Relaxed surfaces of NaCuB3Se (I4/mmm)

Miller indices refer to the conventional cell with roughly a = 4.2 Å, c = 18.3 Å. A slab's termination, or an adsorbate's site, needn't be the most stable one. Unless it was free, the lattice is the bulk crystal's, which may come from another functional.

A (001) slab (24 B, 8 Cu, 8 Na and 8 Se atoms), relaxed in r2SCAN with the first 32 atoms held:
48
Lattice="5.9467 0 0 0 5.9467 0 0 0 32.9165" pbc="T T F"
B 2.082 0.891 11.934
B 3.864 0.891 11.934
B 0.891 2.082 11.934
B 5.055 2.082 11.934
B 0.891 3.864 11.934
B 5.055 3.864 11.934
B 2.082 5.055 11.934
B 3.864 5.055 11.934
B 2.973 0 13.095
B 0 2.973 13.095
Na 0 0 13.654
Na 2.973 2.973 13.654
Se 2.973 0 15.141
Se 0 2.973 15.141
Cu 1.487 1.487 16.458
Cu 4.46 1.487 16.458
Cu 1.487 4.46 16.458
Cu 4.46 4.46 16.458
Se 0 0 17.775
Se 2.973 2.973 17.775
Na 2.973 0 19.263
Na 0 2.973 19.263
B 0 0 19.821
B 2.973 2.973 19.821
B 0.891 0.891 20.982
B 5.055 0.891 20.982
B 2.082 2.082 20.982
B 3.864 2.082 20.982
B 2.082 3.864 20.982
B 3.864 3.864 20.982
B 0.891 5.055 20.982
B 5.055 5.055 20.982
Cu 4.46 1.487 8.325
Cu 4.46 4.46 8.325
Se 2.791 0 8.679
Se 0.182 2.973 8.679
Na 0.075 0 10.327
Na 2.899 2.973 10.327
B 2.972 0 10.758
B 0.001 2.973 10.758
B 5.945 0 22.158
B 2.975 2.973 22.158
Na 3.048 0 22.59
Na 5.872 2.973 22.59
Se 5.765 0 24.237
Se 3.155 2.973 24.237
Cu 1.487 1.487 24.591
Cu 1.487 4.46 24.591

A (001) slab (12 B, 4 Cu, 4 Na and 4 Se atoms), relaxed in r2SCAN with the first 11 atoms held:
24
Lattice="4.2049 0 0 0 4.2049 0 0 0 31.4292" pbc="T T F"
B 2.102 2.102 12.09
B 2.102 0.842 13.251
B 0.842 2.102 13.251
B 3.363 2.102 13.251
B 2.102 3.363 13.251
B 2.102 2.102 14.412
Na 0 0 14.971
Se 2.102 2.102 16.458
Cu 2.102 0 17.775
Cu 0 2.102 17.775
Se 0 0 19.093
Se 0 0 7.394
Cu 2.102 0 8.602
Cu 0 2.102 8.602
Se 2.102 2.102 10.069
Na 0 0 11.413
Na 2.102 2.102 20.592
B 0 0 21.179
B 1.268 0 22.323
B 2.937 0 22.323
B 0 1.268 22.323
B 0 2.937 22.323
B 0 0 23.472
Na 2.102 2.102 24.026
